Relaxed surfaces of YB6 (Pm-3m)

Miller indices refer to the conventional cell with roughly a = 4.1 Å. A slab's termination, or an adsorbate's site, needn't be the most stable one. Unless it was free, the lattice is the bulk crystal's, which may come from another functional.

A (100) slab (12 B and 2 Y atoms), relaxed in RPBE with the first 7 atoms held:
14
Lattice="4.1251 0 0 0 4.1251 0 0 0 22.73" pbc="T T F"
Y 0 0 6.883
B 2.063 2.063 7.121
B 2.063 0.82 8.463
B 0.82 2.063 8.463
B 3.305 2.063 8.463
B 2.063 3.305 8.463
B 2.063 2.063 9.705
Y 0 0 10.442
B 2.063 2.063 11.367
B 2.063 0.8 12.545
B 0.8 2.063 12.545
B 3.325 2.063 12.545
B 2.063 3.325 12.545
B 2.063 2.063 13.6

A (100) slab (12 B and 2 Y atoms), relaxed in RPBE with the first 7 atoms held:
14
Lattice="4.1251 0 0 0 4.1251 0 0 0 22.73" pbc="T T F"
B 2.063 2.063 6.619
B 2.063 0.803 7.69
B 0.803 2.063 7.69
B 3.322 2.063 7.69
B 2.063 3.322 7.69
B 2.063 2.063 8.885
Y 0 0 9.705
B 2.063 2.063 10.537
B 2.063 0.824 11.779
B 0.824 2.063 11.779
B 3.301 2.063 11.779
B 2.063 3.301 11.779
B 2.063 2.063 13.122
Y 0 0 13.356

A (100) slab with CO added as an adsorbate (24 B, 1 C, 1 O and 4 Y atoms), relaxed in RPBE with the first 14 atoms held:
30
Lattice="4.1251 4.1251 0 -4.1251 4.1251 0 0 0 22.73" pbc="T T F"
Y 0 0 6.883
Y 0 4.125 6.883
B -2.063 2.063 7.121
B 2.063 2.063 7.121
B -0.82 2.063 8.463
B 0.82 2.063 8.463
B -2.063 3.305 8.463
B 2.063 3.305 8.463
B -2.063 4.945 8.463
B 2.063 4.945 8.463
B -0.82 6.188 8.463
B 0.82 6.188 8.463
B -2.063 2.063 9.705
B 2.063 2.063 9.705
Y 0 0.001 10.559
Y 0.001 4.126 10.559
B -2.063 2.062 11.333
B 2.062 2.062 11.373
B -0.828 2.063 12.559
B 0.796 2.063 12.573
B -2.065 3.297 12.56
B 2.064 3.328 12.571
B -2.065 4.92 12.574
B 2.064 4.951 12.556
B -0.796 6.185 12.572
B 0.827 6.185 12.557
B 2.063 2.062 13.647
B 2.061 6.184 13.761
C 2.057 6.172 15.239
O 2.052 6.159 16.396
